Relaxed structures from a DFT study of these cases:
- HCOOH adsorbed on amorphous HfO2 with 6.7 OH per nm²
- the reaction OH* + HCOOH → O2CH* + H2O on amorphous HfO2 with 6.7 OH per nm²
- the reaction HCOOH → O2CH* + H* (by O-H scission) on amorphous HfO2 with 6.7 OH per nm²

They can include metastable forms and reference structures, such as a clean host or a free molecule. Learned potentials proposed many of the starting structures, and made any amorphous part.

A slab (CH16Hf28O65), relaxed in r2SCAN+rVV10 with the first 49 atoms held:
110
Lattice="11.0452 0 0 -0.3012 10.8186 0 0 0 30" pbc="T T F"
H 3.936 6.808 6
O 4.146 7.474 6.655
H 0.503 1.544 7.021
H 2.618 3.776 7.006
O 1.034 0.885 7.479
O 1.971 3.436 7.627
H 6.892 8.544 7.691
O 1.544 9.102 7.87
O 9.528 8.735 8.066
Hf 3.057 7.979 8.209
H 4.377 10.627 8.22
O 2.018 6.307 8.3
O 4.565 9.685 8.312
O 6.901 8.256 8.61
Hf -0.088 9.996 8.558
O 10.165 4.413 8.75
Hf 2.333 1.742 8.914
O 4.261 1.958 8.916
Hf 1.026 4.792 8.981
H 6.879 6.044 8.958
O 9.872 0.572 9.287
O 6.962 5.309 9.578
O 7.57 2.533 9.751
Hf 8.725 8.243 9.782
O 1.72 0.124 9.932
Hf 5.617 9.168 10.042
O 1.548 3.061 10.13
Hf 8.717 4.309 10.109
O 3.958 7.954 10.117
Hf 5.618 2.347 10.356
O 9.403 6.454 10.39
O 10.53 9.066 10.431
O 5.564 0.263 10.567
Hf 8.797 1.012 10.78
O 7.66 9.826 10.836
O 0.983 5.385 10.872
O 5.046 4.194 10.951
O 6.887 7.56 10.973
O 9.74 2.813 11.216
Hf 6.206 5.764 11.69
O 1.466 8.172 11.661
Hf 0.732 10.249 11.7
Hf -0.152 6.857 11.828
Hf 0.517 3.438 11.92
O 7.726 4.499 11.956
O 4.279 2.08 12.061
O 6.846 1.814 12.203
Hf 3.387 7.977 12.179
O 5.192 9.052 12.168
O 9.952 0.154 12.259
O 0.977 1.477 12.333
O 4.175 6.112 12.333
O 2.782 10.164 12.54
Hf 5.181 0.304 12.645
O 10.297 5.038 12.591
Hf 4.025 3.998 12.771
O 9.402 8.084 12.789
Hf 7.378 8.726 12.761
O 2.084 3.871 13.163
O 6.735 6.907 13.478
O 6.677 10.462 13.55
Hf 7.473 3.109 13.623
O 5.775 4.244 13.609
O 0.431 9.901 13.722
O 0.382 6.868 13.921
Hf 10.78 1.067 13.958
O -0.087 3.149 14.21
O 3.007 8.107 14.245
O 8.852 1.693 14.256
O 4.375 0.18 14.501
Hf 10.218 5.14 14.575
Hf 10.162 8.558 14.739
Hf 2.232 10.077 14.742
O 8.278 4.686 14.804
H 5.803 4.858 14.921
O 7.983 8.79 14.854
O 3.202 5.206 15.014
O 1.533 1.223 15.069
O 6.532 1.856 15.084
Hf 1.853 3.314 15.16
Hf 7.913 0.156 15.252
O 3.876 2.855 15.281
Hf 7.413 6.691 15.374
Hf 1.927 6.793 15.379
O 9.691 10.512 15.463
O 9.453 6.82 15.622
O 0.739 5.033 15.817
O 5.886 5.302 15.842
O 0.974 8.609 15.859
Hf 4.9 1.306 16.079
O 6.057 10.574 16.609
H 10.468 0.219 16.705
O 3.053 10.688 16.692
Hf 4.188 4.669 16.793
H 5.957 9.629 16.835
O 6.6 7.655 16.928
O 8.492 1.348 17.191
O 2.365 3.569 17.242
O 2.951 6.456 17.168
H 2.423 10.772 17.413
H 6.038 7.142 17.529
O 10.619 0.752 17.61
O 5.083 2.813 17.583
H 1.701 4.131 17.658
C 9.528 1.392 17.859
H 3.154 6.907 17.99
H 5.831 2.867 18.181
O 4.896 5.541 18.481
H 9.578 2.02 18.757
H 5.525 5.143 19.084

A slab (CH16Hf28O65), relaxed in r2SCAN+rVV10 with the first 49 atoms held:
110
Lattice="11.0452 0 0 -0.3012 10.8186 0 0 0 30" pbc="T T F"
H 3.936 6.808 6
O 4.146 7.474 6.655
H 0.503 1.544 7.021
H 2.618 3.776 7.006
O 1.034 0.885 7.479
O 1.971 3.436 7.627
H 6.892 8.544 7.691
O 1.544 9.102 7.87
O 9.528 8.735 8.066
Hf 3.057 7.979 8.209
H 4.377 10.627 8.22
O 2.018 6.307 8.3
O 4.565 9.685 8.312
O 6.901 8.256 8.61
Hf -0.088 9.996 8.558
O 10.165 4.413 8.75
Hf 2.333 1.742 8.914
O 4.261 1.958 8.916
Hf 1.026 4.792 8.981
H 6.879 6.044 8.958
O 9.872 0.572 9.287
O 6.962 5.309 9.578
O 7.57 2.533 9.751
Hf 8.725 8.243 9.782
O 1.72 0.124 9.932
Hf 5.617 9.168 10.042
O 1.548 3.061 10.13
Hf 8.717 4.309 10.109
O 3.958 7.954 10.117
Hf 5.618 2.347 10.356
O 9.403 6.454 10.39
O 10.53 9.066 10.431
O 5.564 0.263 10.567
Hf 8.797 1.012 10.78
O 7.66 9.826 10.836
O 0.983 5.385 10.872
O 5.046 4.194 10.951
O 6.887 7.56 10.973
O 9.74 2.813 11.216
Hf 6.206 5.764 11.69
O 1.466 8.172 11.661
Hf 0.732 10.249 11.7
Hf -0.152 6.857 11.828
Hf 0.517 3.438 11.92
O 7.726 4.499 11.956
O 4.279 2.08 12.061
O 6.846 1.814 12.203
Hf 3.387 7.977 12.179
O 5.192 9.052 12.168
O 9.949 0.154 12.261
O 0.976 1.476 12.333
O 4.175 6.112 12.333
O 2.782 10.164 12.539
Hf 5.181 0.304 12.645
O 10.297 5.038 12.591
Hf 4.025 3.999 12.769
O 9.401 8.083 12.788
Hf 7.378 8.727 12.76
O 2.085 3.867 13.164
O 6.734 6.907 13.478
O 6.676 10.462 13.549
Hf 7.472 3.107 13.626
O 5.773 4.24 13.611
O 0.432 9.901 13.722
O 0.382 6.868 13.921
Hf 10.779 1.066 13.959
O -0.087 3.149 14.211
O 3.008 8.107 14.244
O 8.852 1.693 14.261
O 4.373 0.186 14.501
Hf 10.216 5.14 14.574
Hf 10.162 8.557 14.737
Hf 2.232 10.078 14.742
O 8.275 4.687 14.802
H 5.801 4.859 14.923
O 7.982 8.789 14.853
O 3.201 5.203 15.013
O 1.533 1.222 15.07
O 6.533 1.855 15.089
Hf 1.853 3.315 15.162
Hf 7.913 0.152 15.253
O 3.875 2.854 15.295
Hf 7.412 6.692 15.374
Hf 1.928 6.793 15.378
O 9.691 10.509 15.459
O 9.452 6.82 15.622
O 0.739 5.035 15.816
O 5.883 5.304 15.843
O 0.974 8.608 15.858
Hf 4.901 1.301 16.084
O 6.053 10.565 16.604
H 10.473 0.196 16.712
O 3.053 10.683 16.692
Hf 4.186 4.664 16.794
H 5.958 9.619 16.831
O 6.601 7.661 16.929
O 8.493 1.306 17.215
O 2.356 3.576 17.246
O 2.952 6.454 17.166
H 2.422 10.765 17.413
H 6.034 7.146 17.525
O 10.621 0.709 17.628
O 5.075 2.807 17.59
H 1.691 4.144 17.652
C 9.525 1.337 17.887
H 3.157 6.906 17.988
H 5.793 2.857 18.223
O 4.897 5.539 18.48
H 9.569 1.94 18.803
H 5.542 5.155 19.076

A slab (CH16Hf28O65), relaxed in r2SCAN+rVV10 with the first 49 atoms held:
110
Lattice="11.0452 0 0 -0.3012 10.8186 0 0 0 30" pbc="T T F"
H 3.936 6.808 6
O 4.146 7.474 6.655
H 0.503 1.544 7.021
H 2.618 3.776 7.006
O 1.034 0.885 7.479
O 1.971 3.436 7.627
H 6.892 8.544 7.691
O 1.544 9.102 7.87
O 9.528 8.735 8.066
Hf 3.057 7.979 8.209
H 4.377 10.627 8.22
O 2.018 6.307 8.3
O 4.565 9.685 8.312
O 6.901 8.256 8.61
Hf -0.088 9.996 8.558
O 10.165 4.413 8.75
Hf 2.333 1.742 8.914
O 4.261 1.958 8.916
Hf 1.026 4.792 8.981
H 6.879 6.044 8.958
O 9.872 0.572 9.287
O 6.962 5.309 9.578
O 7.57 2.533 9.751
Hf 8.725 8.243 9.782
O 1.72 0.124 9.932
Hf 5.617 9.168 10.042
O 1.548 3.061 10.13
Hf 8.717 4.309 10.109
O 3.958 7.954 10.117
Hf 5.618 2.347 10.356
O 9.403 6.454 10.39
O 10.53 9.066 10.431
O 5.564 0.263 10.567
Hf 8.797 1.012 10.78
O 7.66 9.826 10.836
O 0.983 5.385 10.872
O 5.046 4.194 10.951
O 6.887 7.56 10.973
O 9.74 2.813 11.216
Hf 6.206 5.764 11.69
O 1.466 8.172 11.661
Hf 0.732 10.249 11.7
Hf -0.152 6.857 11.828
Hf 0.517 3.438 11.92
O 7.726 4.499 11.956
O 4.279 2.08 12.061
O 6.846 1.814 12.203
Hf 3.387 7.977 12.179
O 5.192 9.052 12.168
O 9.95 0.176 12.266
O 0.98 1.479 12.342
O 4.177 6.121 12.333
Hf 5.169 0.307 12.647
O 10.289 5.041 12.585
O 2.79 10.187 12.554
Hf 4.029 3.989 12.788
O 9.398 8.108 12.828
Hf 7.382 8.687 12.758
O 2.079 3.912 13.148
O 6.776 6.862 13.457
O 6.712 10.45 13.499
Hf 7.485 3.129 13.584
O 5.798 4.291 13.574
O 0.442 9.91 13.729
O 0.405 6.863 13.909
Hf 10.778 1.063 13.99
O -0.072 3.157 14.205
O 3.015 8.12 14.248
O 8.856 1.745 14.311
O 4.456 0.099 14.54
Hf 10.261 5.153 14.57
O 8.293 4.727 14.798
H 5.746 4.959 14.819
Hf 10.17 8.604 14.777
Hf 2.253 10.09 14.757
O 7.861 8.711 14.94
O 6.498 1.883 14.951
O 3.204 5.241 14.999
O 1.554 1.23 15.07
O 3.894 2.876 15.121
Hf 1.868 3.324 15.136
Hf 7.882 0.158 15.169
Hf 7.488 6.626 15.348
Hf 1.936 6.807 15.386
O 9.592 10.506 15.378
O 9.508 6.828 15.612
O 5.836 5.409 15.745
O 0.764 5.036 15.818
O 0.983 8.636 15.855
Hf 4.91 1.393 16.036
O 3.107 10.752 16.7
O 6.585 0.175 16.779
Hf 4.195 4.761 16.78
O 2.421 3.576 17.201
O 2.952 6.494 17.188
H 2.801 0.013 17.442
O 6.997 7.049 17.374
O 5.084 2.908 17.492
H 6.164 10.275 17.475
H 1.735 4.096 17.637
H 6.384 6.344 17.777
H 6.623 7.906 17.803
H 3.178 7.085 17.933
H 5.605 3.03 18.29
O 5.165 5.49 18.393
O 5.915 9.075 18.422
H 4.836 6.271 18.879
C 4.763 8.975 18.953
O 4.132 7.93 19.169
H 4.301 9.935 19.256

A slab (CH16Hf28O65), relaxed in r2SCAN+rVV10 with the first 49 atoms held:
110
Lattice="11.0452 0 0 -0.3012 10.8186 0 0 0 30" pbc="T T F"
H 3.936 6.808 6
O 4.146 7.474 6.655
H 0.503 1.544 7.021
H 2.618 3.776 7.006
O 1.034 0.885 7.479
O 1.971 3.436 7.627
H 6.892 8.544 7.691
O 1.544 9.102 7.87
O 9.528 8.735 8.066
Hf 3.057 7.979 8.209
H 4.377 10.627 8.22
O 2.018 6.307 8.3
O 4.565 9.685 8.312
O 6.901 8.256 8.61
Hf -0.088 9.996 8.558
O 10.165 4.413 8.75
Hf 2.333 1.742 8.914
O 4.261 1.958 8.916
Hf 1.026 4.792 8.981
H 6.879 6.044 8.958
O 9.872 0.572 9.287
O 6.962 5.309 9.578
O 7.57 2.533 9.751
Hf 8.725 8.243 9.782
O 1.72 0.124 9.932
Hf 5.617 9.168 10.042
O 1.548 3.061 10.13
Hf 8.717 4.309 10.109
O 3.958 7.954 10.117
Hf 5.618 2.347 10.356
O 9.403 6.454 10.39
O 10.53 9.066 10.431
O 5.564 0.263 10.567
Hf 8.797 1.012 10.78
O 7.66 9.826 10.836
O 0.983 5.385 10.872
O 5.046 4.194 10.951
O 6.887 7.56 10.973
O 9.74 2.813 11.216
Hf 6.206 5.764 11.69
O 1.466 8.172 11.661
Hf 0.732 10.249 11.7
Hf -0.152 6.857 11.828
Hf 0.517 3.438 11.92
O 7.726 4.499 11.956
O 4.279 2.08 12.061
O 6.846 1.814 12.203
Hf 3.387 7.977 12.179
O 5.192 9.052 12.168
O 9.965 0.16 12.264
O 0.98 1.477 12.342
O 4.166 6.113 12.316
Hf 5.167 0.302 12.627
O 2.804 10.18 12.557
Hf 4.011 4.013 12.734
O 10.346 5.037 12.666
O 9.417 8.1 12.774
Hf 7.382 8.685 12.753
O 2.092 3.818 13.166
O 6.747 6.885 13.479
O 6.686 10.455 13.499
Hf 7.485 3.147 13.606
O 5.744 4.232 13.603
O 0.472 9.908 13.732
O 0.412 6.901 13.927
Hf 10.8 1.064 13.995
O 8.865 1.733 14.227
O 3.066 8.112 14.234
O -0.06 3.136 14.285
O 4.441 0.192 14.53
O 8.212 4.779 14.657
Hf 10.2 5.126 14.697
Hf 10.169 8.597 14.721
H 5.756 4.96 14.814
O 7.988 8.779 14.82
Hf 2.269 10.096 14.753
O 3.24 5.151 14.959
Hf 7.941 0.14 15.129
O 1.599 1.209 15.078
O 6.595 1.886 15.134
Hf 1.851 3.312 15.162
Hf 1.947 6.825 15.341
O 3.909 2.841 15.395
Hf 7.438 6.719 15.432
O 9.654 10.533 15.398
O 9.491 6.877 15.611
O 0.859 5.094 15.783
O 5.815 5.386 15.762
O 1.055 8.616 15.87
Hf 4.984 1.274 16.115
Hf 4.2 4.592 16.65
O 6.412 7.918 16.744
O 3.152 10.645 16.723
O 6.273 10.666 16.693
O 9.632 4.232 16.821
H 6.191 9.688 16.858
O 3.099 6.404 17.153
O 2.362 3.623 17.272
H 5.771 7.487 17.315
O 7.867 5.514 17.404
H 2.53 10.7 17.453
O 5.114 2.812 17.627
H 1.676 4.219 17.595
C 8.7 4.56 17.563
H 3.287 7.006 17.875
H 6.47 5.485 18.097
H 5.885 2.916 18.186
O 5.484 5.488 18.373
H 8.564 3.97 18.492
H 5.425 5.273 19.307

A slab (CH16Hf28O65), relaxed in r2SCAN+rVV10 with the first 49 atoms held:
110
Lattice="11.0452 0 0 -0.3012 10.8186 0 0 0 30" pbc="T T F"
H 3.936 6.808 6
O 4.146 7.474 6.655
H 0.503 1.544 7.021
H 2.618 3.776 7.006
O 1.034 0.885 7.479
O 1.971 3.436 7.627
H 6.892 8.544 7.691
O 1.544 9.102 7.87
O 9.528 8.735 8.066
Hf 3.057 7.979 8.209
H 4.377 10.627 8.22
O 2.018 6.307 8.3
O 4.565 9.685 8.312
O 6.901 8.256 8.61
Hf -0.088 9.996 8.558
O 10.165 4.413 8.75
Hf 2.333 1.742 8.914
O 4.261 1.958 8.916
Hf 1.026 4.792 8.981
H 6.879 6.044 8.958
O 9.872 0.572 9.287
O 6.962 5.309 9.578
O 7.57 2.533 9.751
Hf 8.725 8.243 9.782
O 1.72 0.124 9.932
Hf 5.617 9.168 10.042
O 1.548 3.061 10.13
Hf 8.717 4.309 10.109
O 3.958 7.954 10.117
Hf 5.618 2.347 10.356
O 9.403 6.454 10.39
O 10.53 9.066 10.431
O 5.564 0.263 10.567
Hf 8.797 1.012 10.78
O 7.66 9.826 10.836
O 0.983 5.385 10.872
O 5.046 4.194 10.951
O 6.887 7.56 10.973
O 9.74 2.813 11.216
Hf 6.206 5.764 11.69
O 1.466 8.172 11.661
Hf 0.732 10.249 11.7
Hf -0.152 6.857 11.828
Hf 0.517 3.438 11.92
O 7.726 4.499 11.956
O 4.279 2.08 12.061
O 6.846 1.814 12.203
Hf 3.387 7.977 12.179
O 5.192 9.052 12.168
O 9.956 0.182 12.264
O 0.998 1.483 12.332
O 4.191 6.13 12.336
O 2.795 10.204 12.539
Hf 5.117 0.284 12.634
O 10.296 5.061 12.684
Hf 7.396 8.722 12.728
Hf 4.054 3.971 12.83
O 9.42 8.124 12.792
O 2.096 3.992 13.128
Hf 7.475 3.11 13.522
O 6.772 6.922 13.476
O 6.696 10.48 13.471
O 5.835 4.331 13.594
O 0.459 9.921 13.728
Hf 10.797 1.08 13.991
O 0.388 6.911 13.95
O -0.009 3.155 14.158
O 3.053 8.158 14.226
O 8.876 1.783 14.268
O 4.475 0.081 14.547
Hf 10.286 5.119 14.708
Hf 10.186 8.611 14.747
O 7.955 8.823 14.835
Hf 2.256 10.118 14.777
O 3.891 2.797 14.872
O 8.216 4.691 14.884
H 5.83 4.999 14.883
O 6.548 1.908 15.002
O 3.329 5.279 15.039
Hf 7.906 0.181 15.124
O 1.569 1.231 15.072
Hf 1.911 3.322 15.09
Hf 1.983 6.847 15.341
Hf 7.401 6.872 15.411
O 9.629 10.549 15.381
O 9.443 6.842 15.628
O 0.925 5.091 15.732
H 8.02 4.302 15.818
O 5.914 5.451 15.808
O 1.028 8.663 15.857
Hf 4.892 1.448 15.987
O 3.403 0.016 16.712
O 6.528 0.021 16.68
O 10.082 3.708 16.653
Hf 4.253 4.883 16.831
O 6.591 7.834 16.954
H 6.105 9.927 17.004
O 2.599 3.496 17.136
O 7.925 3.731 17.224
O 2.927 6.566 17.192
H 2.773 0.166 17.422
O 5.254 3.047 17.36
C 9.121 3.364 17.38
H 6.217 3.198 17.482
H 6.033 7.324 17.567
H 1.879 3.845 17.674
H 3.082 7.081 17.987
H 9.341 2.682 18.221
O 4.992 5.812 18.462
H 5.696 5.385 18.957

A slab (CH14Hf28O64), relaxed in r2SCAN+rVV10 with the first 49 atoms held:
107
Lattice="11.0452 0 0 -0.3012 10.8186 0 0 0 30" pbc="T T F"
H 3.936 6.808 6
O 4.146 7.474 6.655
H 0.503 1.544 7.021
H 2.618 3.776 7.006
O 1.034 0.885 7.479
O 1.971 3.436 7.627
H 6.892 8.544 7.691
O 1.544 9.102 7.87
O 9.528 8.735 8.066
Hf 3.057 7.979 8.209
H 4.377 10.627 8.22
O 2.018 6.307 8.3
O 4.565 9.685 8.312
O 6.901 8.256 8.61
Hf -0.088 9.996 8.558
O 10.165 4.413 8.75
Hf 2.333 1.742 8.914
O 4.261 1.958 8.916
Hf 1.026 4.792 8.981
H 6.879 6.044 8.958
O 9.872 0.572 9.287
O 6.962 5.309 9.578
O 7.57 2.533 9.751
Hf 8.725 8.243 9.782
O 1.72 0.124 9.932
Hf 5.617 9.168 10.042
O 1.548 3.061 10.13
Hf 8.717 4.309 10.109
O 3.958 7.954 10.117
Hf 5.618 2.347 10.356
O 9.403 6.454 10.39
O 10.53 9.066 10.431
O 5.564 0.263 10.567
Hf 8.797 1.012 10.78
O 7.66 9.826 10.836
O 0.983 5.385 10.872
O 5.046 4.194 10.951
O 6.887 7.56 10.973
O 9.74 2.813 11.216
Hf 6.206 5.764 11.69
O 1.466 8.172 11.661
Hf 0.732 10.249 11.7
Hf -0.152 6.857 11.828
Hf 0.517 3.438 11.92
O 7.726 4.499 11.956
O 4.279 2.08 12.061
O 6.846 1.814 12.203
Hf 3.387 7.977 12.179
O 5.192 9.052 12.168
O 9.949 0.169 12.266
O 0.975 1.477 12.34
O 4.178 6.116 12.337
O 2.792 10.182 12.544
Hf 5.154 0.301 12.637
O 10.292 5.037 12.587
Hf 4.034 3.997 12.792
O 9.405 8.102 12.81
Hf 7.385 8.687 12.751
O 2.087 3.883 13.145
O 6.772 6.861 13.459
O 6.704 10.453 13.489
Hf 7.474 3.127 13.602
O 5.786 4.279 13.627
O 0.445 9.91 13.726
O 0.414 6.861 13.898
Hf 10.777 1.063 13.988
O -0.068 3.157 14.221
O 3.026 8.117 14.239
O 8.855 1.736 14.288
O 4.436 0.132 14.526
Hf 10.263 5.152 14.571
O 8.295 4.725 14.802
Hf 10.175 8.604 14.761
Hf 2.247 10.094 14.758
H 5.737 5.003 14.908
O 7.89 8.722 14.889
O 6.542 1.867 15.045
O 3.193 5.193 14.999
O 1.56 1.224 15.065
Hf 1.867 3.326 15.144
Hf 7.884 0.135 15.154
O 3.898 2.859 15.203
Hf 7.499 6.64 15.351
Hf 1.957 6.805 15.368
O 9.601 10.507 15.38
O 9.516 6.832 15.595
O 0.769 5.055 15.825
O 5.836 5.452 15.83
O 0.991 8.628 15.846
Hf 4.913 1.35 16.068
O 3.105 10.71 16.695
O 6.198 10.761 16.71
Hf 4.191 4.69 16.801
O 3.067 6.574 17.13
H 5.913 9.891 17.069
O 2.38 3.575 17.217
O 7.234 7.22 17.331
O 5.104 2.841 17.522
H 2.535 10.728 17.468
H 3.54 7.277 17.599
H 1.704 4.096 17.662
O 5.354 8.336 17.802
C 6.32 7.636 18.123
H 5.424 2.998 18.415
O 4.78 5.162 18.649
H 4.44 5.871 19.194
H 6.465 7.338 19.174

A slab (CH14Hf28O64), relaxed in r2SCAN+rVV10 with the first 49 atoms held:
107
Lattice="11.0452 0 0 -0.3012 10.8186 0 0 0 30" pbc="T T F"
H 3.936 6.808 6
O 4.146 7.474 6.655
H 0.503 1.544 7.021
H 2.618 3.776 7.006
O 1.034 0.885 7.479
O 1.971 3.436 7.627
H 6.892 8.544 7.691
O 1.544 9.102 7.87
O 9.528 8.735 8.066
Hf 3.057 7.979 8.209
H 4.377 10.627 8.22
O 2.018 6.307 8.3
O 4.565 9.685 8.312
O 6.901 8.256 8.61
Hf -0.088 9.996 8.558
O 10.165 4.413 8.75
Hf 2.333 1.742 8.914
O 4.261 1.958 8.916
Hf 1.026 4.792 8.981
H 6.879 6.044 8.958
O 9.872 0.572 9.287
O 6.962 5.309 9.578
O 7.57 2.533 9.751
Hf 8.725 8.243 9.782
O 1.72 0.124 9.932
Hf 5.617 9.168 10.042
O 1.548 3.061 10.13
Hf 8.717 4.309 10.109
O 3.958 7.954 10.117
Hf 5.618 2.347 10.356
O 9.403 6.454 10.39
O 10.53 9.066 10.431
O 5.564 0.263 10.567
Hf 8.797 1.012 10.78
O 7.66 9.826 10.836
O 0.983 5.385 10.872
O 5.046 4.194 10.951
O 6.887 7.56 10.973
O 9.74 2.813 11.216
Hf 6.206 5.764 11.69
O 1.466 8.172 11.661
Hf 0.732 10.249 11.7
Hf -0.152 6.857 11.828
Hf 0.517 3.438 11.92
O 7.726 4.499 11.956
O 4.279 2.08 12.061
O 6.846 1.814 12.203
Hf 3.387 7.977 12.179
O 5.192 9.052 12.168
O 9.96 0.171 12.262
O 0.985 1.481 12.339
O 4.178 6.118 12.336
Hf 5.161 0.3 12.637
O 10.288 5.039 12.587
O 2.795 10.184 12.551
Hf 4.03 3.993 12.774
O 9.407 8.109 12.793
Hf 7.383 8.676 12.756
O 2.086 3.904 13.151
O 6.783 6.85 13.476
O 6.705 10.451 13.484
Hf 7.467 3.14 13.605
O 5.772 4.274 13.616
O 0.451 9.913 13.726
O 0.403 6.865 13.897
Hf 10.783 1.069 13.984
O -0.072 3.157 14.209
O 3.016 8.116 14.24
O 8.855 1.743 14.27
O 4.449 0.12 14.536
Hf 10.228 5.152 14.571
Hf 10.162 8.614 14.743
O 8.271 4.726 14.803
Hf 2.251 10.094 14.757
H 5.695 5.021 14.901
O 7.915 8.739 14.875
O 6.544 1.867 15.05
O 3.178 5.211 15.039
Hf 7.898 0.147 15.138
O 1.561 1.227 15.069
Hf 1.856 3.335 15.145
O 3.887 2.859 15.21
Hf 7.473 6.66 15.41
Hf 1.917 6.805 15.354
O 9.61 10.523 15.382
O 9.502 6.853 15.575
O 0.737 5.044 15.817
O 5.786 5.457 15.82
O 0.986 8.63 15.853
Hf 4.91 1.364 16.062
O 3.101 10.725 16.711
O 6.24 10.77 16.726
Hf 4.168 4.702 16.829
O 6.57 7.827 17.11
H 6.112 9.867 17.062
O 2.359 3.56 17.223
O 2.947 6.511 17.167
H 2.768 0.035 17.422
O 5.084 2.848 17.534
H 1.674 4.096 17.639
O 7.794 6.084 17.639
H 2.949 7.032 17.97
C 7.096 7.054 17.985
H 5.514 3.014 18.377
O 4.796 5.206 18.654
H 6.933 7.276 19.05
H 4.633 5.976 19.195

A slab (CH16Hf28O65), relaxed in r2SCAN+rVV10 with the first 49 atoms held:
110
Lattice="11.0452 0 0 -0.3012 10.8186 0 0 0 30" pbc="T T F"
H 3.936 6.808 6
O 4.147 7.473 6.655
H 0.503 1.544 7.021
H 2.618 3.776 7.005
O 1.034 0.885 7.479
O 1.971 3.436 7.627
H 6.892 8.544 7.691
O 1.544 9.102 7.87
O 9.528 8.735 8.066
Hf 3.057 7.979 8.209
H 4.377 10.627 8.22
O 2.018 6.307 8.3
O 4.565 9.685 8.312
O 6.901 8.257 8.61
Hf -0.088 9.996 8.559
O 10.165 4.413 8.75
Hf 2.333 1.742 8.914
O 4.261 1.958 8.916
Hf 1.026 4.792 8.981
H 6.879 6.044 8.958
O 9.872 0.572 9.287
O 6.962 5.309 9.578
O 7.571 2.533 9.751
Hf 8.725 8.243 9.782
O 1.72 0.124 9.932
Hf 5.617 9.168 10.042
O 1.548 3.061 10.13
Hf 8.717 4.309 10.109
O 3.958 7.954 10.117
Hf 5.618 2.347 10.356
O 9.403 6.454 10.389
O 10.53 9.066 10.431
O 5.564 0.263 10.567
Hf 8.797 1.012 10.78
O 7.66 9.826 10.836
O 0.983 5.385 10.872
O 5.046 4.194 10.951
O 6.887 7.56 10.973
O 9.74 2.813 11.216
Hf 6.206 5.764 11.69
O 1.466 8.172 11.661
Hf 0.733 10.249 11.7
Hf -0.152 6.857 11.828
Hf 0.517 3.438 11.92
O 7.726 4.499 11.956
O 4.279 2.079 12.061
O 6.846 1.814 12.203
Hf 3.387 7.977 12.179
O 5.192 9.052 12.168
O 9.961 0.161 12.255
O 0.99 1.486 12.34
O 4.182 6.119 12.346
O 2.773 10.17 12.54
Hf 5.186 0.303 12.639
O 10.293 5.044 12.597
Hf 4.04 3.967 12.814
O 9.406 8.092 12.793
Hf 7.381 8.728 12.76
O 2.075 3.958 13.153
O 6.749 6.916 13.483
O 6.684 10.468 13.545
Hf 7.49 3.129 13.603
O 5.81 4.293 13.602
O 0.427 9.91 13.726
O 0.381 6.874 13.929
Hf 10.777 1.071 13.957
O -0.078 3.152 14.193
O 2.997 8.115 14.25
O 8.854 1.703 14.253
O 4.4 0.124 14.499
Hf 10.231 5.144 14.581
Hf 10.156 8.574 14.742
Hf 2.232 10.078 14.742
O 8.296 4.689 14.816
H 5.83 4.866 14.917
O 7.987 8.802 14.856
O 3.871 2.835 14.984
O 1.524 1.234 15.074
O 6.524 1.885 15.053
Hf 1.864 3.314 15.114
O 3.23 5.261 15.059
Hf 7.898 0.177 15.249
Hf 7.432 6.708 15.378
Hf 1.912 6.811 15.383
O 9.681 10.528 15.473
O 9.47 6.831 15.63
O 0.761 5.012 15.821
O 5.914 5.31 15.845
O 0.974 8.63 15.865
Hf 4.852 1.379 15.997
O 6.024 10.659 16.598
H 10.44 0.261 16.696
O 3.036 10.768 16.683
Hf 4.207 4.798 16.815
H 5.878 9.728 16.839
O 6.627 7.664 16.935
O 8.471 1.422 17.166
O 2.521 3.48 17.175
O 2.903 6.508 17.204
H 2.684 0.091 17.375
O 5.169 2.939 17.458
O 10.594 0.82 17.593
H 6.114 3.033 17.63
H 6.073 7.169 17.558
H 1.838 3.908 17.704
C 9.51 1.476 17.827
H 3.069 6.99 18.018
O 4.912 5.688 18.487
H 9.568 2.128 18.707
H 5.535 5.231 19.056
